Relaxed structures from a DFT study of H2S adsorbed on bare Co(0001)

They can include metastable forms and reference structures, such as a clean host or a free molecule. Learned potentials proposed many of the starting structures, and made any amorphous part.

A slab (Co64H2S, net moment 115.2 μB), relaxed in r2SCAN+rVV10 with the first 32 atoms held:
67
Lattice="9.8533 0 0 -4.9267 8.5332 0 0 0 23" pbc="T T F"
Co 0 1.422 5
Co 2.463 1.422 5
Co 4.927 1.422 5
Co 7.39 1.422 5
Co -1.232 3.555 5
Co 1.232 3.555 5
Co 3.695 3.555 5
Co 6.158 3.555 5
Co -2.463 5.689 5
Co 0 5.689 5
Co 2.463 5.689 5
Co 4.927 5.689 5
Co -3.695 7.822 5
Co -1.232 7.822 5
Co 1.232 7.822 5
Co 3.695 7.822 5
Co 1.232 0.711 7.001
Co 3.695 0.711 7.001
Co 6.158 0.711 7.001
Co 8.622 0.711 7.001
Co 0 2.844 7.001
Co 2.463 2.844 7.001
Co 4.927 2.844 7.001
Co 7.39 2.844 7.001
Co -1.232 4.978 7.001
Co 1.232 4.978 7.001
Co 3.695 4.978 7.001
Co 6.158 4.978 7.001
Co -2.463 7.111 7.001
Co 0 7.111 7.001
Co 2.463 7.111 7.001
Co 4.927 7.111 7.001
Co -0.026 1.435 9.082
Co 2.407 1.437 9.087
Co 4.885 1.448 9.057
Co 7.351 1.448 9.056
Co -1.272 3.579 9.057
Co 1.192 3.584 9.054
Co 3.656 3.578 9.056
Co 6.119 3.58 9.067
Co -2.505 5.713 9.057
Co -0.041 5.713 9.062
Co 2.422 5.714 9.061
Co 4.889 5.713 9.055
Co -1.269 7.845 9.056
Co 1.191 7.846 9.062
Co 3.651 7.844 9.057
Co -3.737 7.863 9.084
Co 3.679 0.73 10.974
Co 6.126 0.731 10.987
Co 8.579 0.733 10.976
Co -0.04 2.878 10.971
Co 2.437 2.882 10.975
Co 4.895 2.866 10.992
Co 7.357 2.865 10.991
Co -1.264 4.999 10.989
Co 1.198 5 10.988
Co 3.661 5 10.986
Co 6.124 4.999 10.991
Co -2.489 7.118 10.972
Co -0.031 7.13 10.988
Co 2.431 7.132 10.987
Co 4.889 7.121 10.978
Co 1.208 0.738 11.137
S 1.272 0.772 13.409
H 2.504 0.372 13.803
H 1.51 2.045 13.805

A slab (Co64H2S, net moment 115.5 μB), relaxed in r2SCAN+rVV10 with the first 32 atoms held:
67
Lattice="9.8533 0 0 -4.9267 8.5332 0 0 0 23" pbc="T T F"
Co 0 1.422 5
Co 2.463 1.422 5
Co 4.927 1.422 5
Co 7.39 1.422 5
Co -1.232 3.555 5
Co 1.232 3.555 5
Co 3.695 3.555 5
Co 6.158 3.555 5
Co -2.463 5.689 5
Co 0 5.689 5
Co 2.463 5.689 5
Co 4.927 5.689 5
Co -3.695 7.822 5
Co -1.232 7.822 5
Co 1.232 7.822 5
Co 3.695 7.822 5
Co 1.232 0.711 7.001
Co 3.695 0.711 7.001
Co 6.158 0.711 7.001
Co 8.622 0.711 7.001
Co 0 2.844 7.001
Co 2.463 2.844 7.001
Co 4.927 2.844 7.001
Co 7.39 2.844 7.001
Co -1.232 4.978 7.001
Co 1.232 4.978 7.001
Co 3.695 4.978 7.001
Co 6.158 4.978 7.001
Co -2.463 7.111 7.001
Co 0 7.111 7.001
Co 2.463 7.111 7.001
Co 4.927 7.111 7.001
Co -0.04 1.442 9.033
Co 2.437 1.442 9.035
Co -1.268 3.578 9.05
Co 1.197 3.577 9.047
Co 4.889 1.443 9.067
Co 7.359 1.441 9.063
Co 3.665 3.578 9.051
Co 6.125 3.582 9.065
Co -2.506 5.716 9.079
Co -0.039 5.71 9.054
Co 2.433 5.71 9.053
Co 4.904 5.717 9.079
Co -3.728 7.834 9.118
Co -1.28 7.838 9.077
Co 1.197 7.843 9.052
Co 3.676 7.837 9.077
Co 3.667 0.732 10.988
Co 6.128 0.725 10.982
Co 8.59 0.732 10.984
Co 1.2 0.818 10.983
Co -0.031 2.879 10.956
Co 2.435 2.88 10.958
Co 4.896 2.858 10.978
Co 7.364 2.856 10.974
Co -1.248 4.982 10.996
Co 1.202 5 10.963
Co 3.652 4.986 10.994
Co -0.015 7.13 10.974
Co 2.421 7.129 10.974
Co 6.128 4.959 11.061
Co -2.445 7.115 11.129
Co 4.852 7.117 11.131
H -2.411 5.601 12.047
H 4.819 5.584 12.053
S -3.706 8.109 12.701

A slab (Co64H2S, net moment 103.4 μB), relaxed in rev-vdW-DF2 with the first 32 atoms held:
67
Lattice="9.8918 0 0 -4.9459 8.5665 0 0 0 23.0897" pbc="T T F"
Co 0 1.428 5.019
Co 2.473 1.428 5.019
Co 4.946 1.428 5.019
Co 7.419 1.428 5.019
Co -1.237 3.569 5.019
Co 1.237 3.569 5.019
Co 3.709 3.569 5.019
Co 6.182 3.569 5.019
Co -2.473 5.711 5.019
Co 0 5.711 5.019
Co 2.473 5.711 5.019
Co 4.946 5.711 5.019
Co -3.709 7.853 5.019
Co -1.237 7.853 5.019
Co 1.237 7.853 5.019
Co 3.709 7.853 5.019
Co 1.237 0.714 7.028
Co 3.709 0.714 7.028
Co 6.182 0.714 7.028
Co 8.656 0.714 7.028
Co 0 2.855 7.028
Co 2.473 2.855 7.028
Co 4.946 2.855 7.028
Co 7.419 2.855 7.028
Co -1.237 4.997 7.028
Co 1.237 4.997 7.028
Co 3.709 4.997 7.028
Co 6.182 4.997 7.028
Co -2.473 7.139 7.028
Co 0 7.139 7.028
Co 2.473 7.139 7.028
Co 4.946 7.139 7.028
Co 0.01 1.408 9.097
Co 2.475 1.415 9.074
Co 4.956 1.424 9.064
Co 7.436 1.416 9.077
Co -1.232 3.562 9.06
Co 1.25 3.563 9.059
Co 3.719 3.561 9.068
Co 6.191 3.56 9.069
Co -2.464 5.705 9.063
Co 0.01 5.704 9.066
Co 2.483 5.706 9.063
Co 4.955 5.701 9.059
Co -1.224 7.846 9.066
Co 1.244 7.847 9.066
Co -3.694 7.857 9.072
Co 3.715 7.858 9.072
Co 3.725 0.705 11.008
Co 6.181 0.706 11.008
Co 4.953 2.848 11.014
Co 0.006 2.895 10.982
Co 2.485 2.862 11.005
Co 7.42 2.864 11.008
Co -1.23 4.997 11.009
Co 1.246 4.997 11.009
Co 3.714 4.99 11.011
Co 6.191 4.99 11.012
Co -2.456 7.123 11.005
Co 0.008 7.132 11.011
Co 2.473 7.124 11.004
Co 4.955 7.095 10.976
Co 1.276 0.712 11.099
Co 8.63 0.715 11.098
S 0.006 0.705 12.912
H 0.013 1.706 13.854
H 4.942 8.269 13.852

A slab (Co64H2S, net moment 105.6 μB), relaxed in vdW-DF2 with the first 32 atoms held:
67
Lattice="10.2031 0 0 -5.1016 8.8362 0 0 0 23.8165" pbc="T T F"
Co 0 1.472 5.178
Co 2.55 1.472 5.178
Co 5.102 1.472 5.178
Co 7.652 1.472 5.178
Co -1.276 3.681 5.178
Co 1.276 3.681 5.178
Co 3.826 3.681 5.178
Co 6.377 3.681 5.178
Co -2.55 5.891 5.178
Co 0 5.891 5.178
Co 2.55 5.891 5.178
Co 5.102 5.891 5.178
Co -3.826 8.1 5.178
Co -1.276 8.1 5.178
Co 1.276 8.1 5.178
Co 3.826 8.1 5.178
Co 1.276 0.736 7.25
Co 3.826 0.736 7.25
Co 6.377 0.736 7.25
Co 8.928 0.736 7.25
Co 0 2.945 7.25
Co 2.55 2.945 7.25
Co 5.102 2.945 7.25
Co 7.652 2.945 7.25
Co -1.276 5.155 7.25
Co 1.276 5.155 7.25
Co 3.826 5.155 7.25
Co 6.377 5.155 7.25
Co -2.55 7.363 7.25
Co 0 7.363 7.25
Co 2.55 7.363 7.25
Co 5.102 7.363 7.25
Co 1.287 3.677 9.35
Co -1.26 8.09 9.35
Co 0.03 1.454 9.383
Co 2.544 1.453 9.378
Co 5.114 1.468 9.352
Co 7.666 1.468 9.354
Co -1.265 3.672 9.354
Co 3.84 3.673 9.352
Co 6.389 3.674 9.362
Co -2.541 5.881 9.352
Co 0.012 5.883 9.357
Co 2.563 5.883 9.357
Co 5.116 5.883 9.352
Co -3.814 8.113 9.38
Co 1.287 8.092 9.357
Co 3.836 8.091 9.351
Co 3.858 0.729 11.339
Co 8.915 0.731 11.344
Co -0.001 2.96 11.341
Co 2.57 2.958 11.337
Co -2.529 7.338 11.339
Co 5.101 7.341 11.341
Co 6.386 0.731 11.36
Co 5.111 2.941 11.36
Co 7.662 2.94 11.363
Co -1.266 5.149 11.361
Co 3.836 5.149 11.359
Co 6.386 5.148 11.36
Co 1.285 5.151 11.359
Co 0.011 7.356 11.36
Co 2.559 7.357 11.358
Co 1.29 0.735 11.513
S 1.217 0.699 13.961
H 2.38 0.12 14.351
H 1.633 1.929 14.355

A slab (Co64H2S, net moment 108.1 μB), relaxed in RPBE with the first 32 atoms held:
67
Lattice="10.0524 0 0 -5.0262 8.7056 0 0 0 23.4646" pbc="T T F"
Co 0 1.451 5.101
Co 2.513 1.451 5.101
Co 5.027 1.451 5.101
Co 7.539 1.451 5.101
Co -1.257 3.627 5.101
Co 1.257 3.627 5.101
Co 3.77 3.627 5.101
Co 6.282 3.627 5.101
Co -2.513 5.804 5.101
Co 0 5.804 5.101
Co 2.513 5.804 5.101
Co 5.026 5.804 5.101
Co -3.77 7.98 5.101
Co -1.257 7.98 5.101
Co 1.257 7.98 5.101
Co 3.77 7.98 5.101
Co 1.257 0.725 7.142
Co 3.77 0.725 7.142
Co 6.282 0.725 7.142
Co 8.796 0.725 7.142
Co 0 2.901 7.142
Co 2.513 2.901 7.142
Co 5.027 2.901 7.142
Co 7.539 2.901 7.142
Co -1.257 5.079 7.142
Co 1.257 5.079 7.142
Co 3.77 5.079 7.142
Co 6.282 5.079 7.142
Co -2.513 7.255 7.142
Co 0 7.255 7.142
Co 2.513 7.255 7.142
Co 5.027 7.255 7.142
Co 2.503 1.441 9.235
Co 7.551 1.442 9.237
Co 5.027 1.452 9.215
Co -1.261 3.625 9.213
Co 1.261 3.625 9.212
Co 3.77 3.623 9.221
Co 6.283 3.622 9.222
Co -2.514 5.803 9.216
Co 0 5.802 9.219
Co 2.515 5.804 9.215
Co 5.027 5.799 9.211
Co -3.763 7.99 9.232
Co -1.254 7.979 9.221
Co 1.255 7.979 9.221
Co 3.766 7.991 9.232
Co 0.001 1.435 9.262
Co 3.777 0.722 11.185
Co 6.275 0.722 11.186
Co -0.001 2.949 11.16
Co 2.517 2.912 11.183
Co 5.026 2.897 11.19
Co 7.534 2.913 11.185
Co -1.258 5.082 11.185
Co 1.259 5.082 11.184
Co 3.767 5.075 11.186
Co 6.285 5.075 11.188
Co -2.503 7.243 11.183
Co 2.505 7.244 11.182
Co 5.027 7.215 11.155
Co 0.001 7.253 11.188
Co 1.285 0.727 11.298
Co 8.767 0.728 11.298
S -0.001 0.719 13.152
H -0.002 1.712 14.099
H 5.018 8.431 14.098

A slab (Co64H2S, net moment 103.1 μB), relaxed in rev-vdW-DF2 with the first 32 atoms held:
67
Lattice="9.8918 0 0 -4.9459 8.5665 0 0 0 23.0897" pbc="T T F"
Co 0 1.428 5.019
Co 2.473 1.428 5.019
Co 4.946 1.428 5.019
Co 7.419 1.428 5.019
Co -1.237 3.569 5.019
Co 1.237 3.569 5.019
Co 3.709 3.569 5.019
Co 6.182 3.569 5.019
Co -2.473 5.711 5.019
Co 0 5.711 5.019
Co 2.473 5.711 5.019
Co 4.946 5.711 5.019
Co -3.709 7.853 5.019
Co -1.237 7.853 5.019
Co 1.237 7.853 5.019
Co 3.709 7.853 5.019
Co 1.237 0.714 7.028
Co 3.709 0.714 7.028
Co 6.182 0.714 7.028
Co 8.656 0.714 7.028
Co 0 2.855 7.028
Co 2.473 2.855 7.028
Co 4.946 2.855 7.028
Co 7.419 2.855 7.028
Co -1.237 4.997 7.028
Co 1.237 4.997 7.028
Co 3.709 4.997 7.028
Co 6.182 4.997 7.028
Co -2.473 7.139 7.028
Co 0 7.139 7.028
Co 2.473 7.139 7.028
Co 4.946 7.139 7.028
Co -1.234 3.568 9.041
Co 0.013 1.424 9.088
Co 2.468 1.43 9.097
Co 4.953 1.427 9.062
Co 7.425 1.425 9.062
Co 1.246 3.559 9.088
Co 3.711 3.564 9.061
Co 6.186 3.567 9.062
Co -2.469 5.708 9.062
Co 0.005 5.707 9.062
Co 2.479 5.708 9.062
Co 4.949 5.709 9.061
Co -1.233 7.846 9.062
Co 1.242 7.85 9.063
Co 3.715 7.849 9.062
Co -3.704 7.853 9.062
Co 3.737 0.698 11.004
Co 6.185 0.711 10.999
Co 8.635 0.706 11.012
Co 4.964 2.85 11.022
Co -0.035 2.876 11.038
Co 7.418 2.854 10.992
Co -1.235 4.998 10.992
Co 1.233 5.018 11.012
Co 3.72 5.012 11.015
Co 6.194 4.99 11.001
Co -2.459 7.125 11.022
Co 0.004 7.138 10.999
Co 2.48 7.135 10.995
Co 4.939 7.122 11.015
Co 1.245 0.692 11.123
Co 2.496 2.859 11.123
H 3.743 3.594 12.025
H -3.714 7.812 12.025
S 1.145 2.194 12.7

A slab (Co64H2S, net moment 105.8 μB), relaxed in vdW-DF2 with the first 32 atoms held:
67
Lattice="10.2031 0 0 -5.1016 8.8362 0 0 0 23.8165" pbc="T T F"
Co 0 1.472 5.178
Co 2.55 1.472 5.178
Co 5.102 1.472 5.178
Co 7.652 1.472 5.178
Co -1.276 3.681 5.178
Co 1.276 3.681 5.178
Co 3.826 3.681 5.178
Co 6.377 3.681 5.178
Co -2.55 5.891 5.178
Co 0 5.891 5.178
Co 2.55 5.891 5.178
Co 5.102 5.891 5.178
Co -3.826 8.1 5.178
Co -1.276 8.1 5.178
Co 1.276 8.1 5.178
Co 3.826 8.1 5.178
Co 1.276 0.736 7.25
Co 3.826 0.736 7.25
Co 6.377 0.736 7.25
Co 8.928 0.736 7.25
Co 0 2.945 7.25
Co 2.55 2.945 7.25
Co 5.102 2.945 7.25
Co 7.652 2.945 7.25
Co -1.276 5.155 7.25
Co 1.276 5.155 7.25
Co 3.826 5.155 7.25
Co 6.377 5.155 7.25
Co -2.55 7.363 7.25
Co 0 7.363 7.25
Co 2.55 7.363 7.25
Co 5.102 7.363 7.25
Co 5.111 1.473 9.347
Co 7.662 1.469 9.342
Co -1.267 3.677 9.33
Co 6.383 3.677 9.349
Co -2.544 5.888 9.349
Co 0.008 5.884 9.342
Co 2.562 5.885 9.348
Co -1.271 8.091 9.347
Co 1.282 8.096 9.349
Co 3.836 8.093 9.348
Co 0.022 1.468 9.391
Co 2.544 1.476 9.403
Co 1.29 3.665 9.391
Co 3.826 3.672 9.351
Co 5.104 5.889 9.351
Co -3.818 8.104 9.351
Co 3.869 0.712 11.337
Co 6.385 0.732 11.337
Co 8.897 0.722 11.342
Co 7.657 2.94 11.33
Co 6.402 5.14 11.334
Co -1.269 5.153 11.33
Co 1.272 5.188 11.342
Co 0.007 7.358 11.337
Co 2.566 7.355 11.333
Co 5.125 2.936 11.373
Co -0.039 2.968 11.409
Co 3.841 5.167 11.365
Co -2.531 7.348 11.373
Co 5.098 7.343 11.366
Co 1.294 0.703 11.516
Co 2.589 2.946 11.516
H 3.911 3.723 12.379
H -3.82 8.006 12.379
S 1.159 2.276 13.127

A slab (Co64H2S, net moment 108.5 μB), relaxed in RPBE with the first 32 atoms held:
67
Lattice="10.0524 0 0 -5.0262 8.7056 0 0 0 23.4646" pbc="T T F"
Co 0 1.451 5.101
Co 2.513 1.451 5.101
Co 5.027 1.451 5.101
Co 7.539 1.451 5.101
Co -1.257 3.627 5.101
Co 1.257 3.627 5.101
Co 3.77 3.627 5.101
Co 6.282 3.627 5.101
Co -2.513 5.804 5.101
Co 0 5.804 5.101
Co 2.513 5.804 5.101
Co 5.026 5.804 5.101
Co -3.77 7.98 5.101
Co -1.257 7.98 5.101
Co 1.257 7.98 5.101
Co 3.77 7.98 5.101
Co 1.257 0.725 7.142
Co 3.77 0.725 7.142
Co 6.282 0.725 7.142
Co 8.796 0.725 7.142
Co 0 2.901 7.142
Co 2.513 2.901 7.142
Co 5.027 2.901 7.142
Co 7.539 2.901 7.142
Co -1.257 5.079 7.142
Co 1.257 5.079 7.142
Co 3.77 5.079 7.142
Co 6.282 5.079 7.142
Co -2.513 7.255 7.142
Co 0 7.255 7.142
Co 2.513 7.255 7.142
Co 5.027 7.255 7.142
Co 5.025 1.454 9.216
Co 7.54 1.452 9.214
Co -1.259 3.628 9.199
Co 3.762 3.623 9.22
Co 6.281 3.63 9.214
Co -2.516 5.804 9.214
Co 0 5.803 9.214
Co 2.513 5.804 9.217
Co 5.021 5.807 9.216
Co -3.77 7.988 9.22
Co -1.26 7.979 9.216
Co 1.254 7.981 9.217
Co 3.769 7.98 9.217
Co 0.009 1.45 9.251
Co 2.5 1.458 9.264
Co 1.262 3.62 9.251
Co 3.795 0.711 11.183
Co 6.281 0.726 11.174
Co 8.767 0.72 11.19
Co -0.039 2.924 11.226
Co 5.037 2.9 11.203
Co 7.534 2.903 11.167
Co -1.261 5.082 11.167
Co 1.246 5.106 11.19
Co 3.774 5.091 11.198
Co 6.291 5.073 11.176
Co -2.506 7.246 11.203
Co 5.017 7.244 11.198
Co -0.001 7.256 11.174
Co 2.518 7.252 11.169
Co 1.263 0.706 11.332
Co 2.533 2.906 11.332
H 3.825 3.656 12.212
H -3.768 7.918 12.212
S 1.133 2.248 12.921
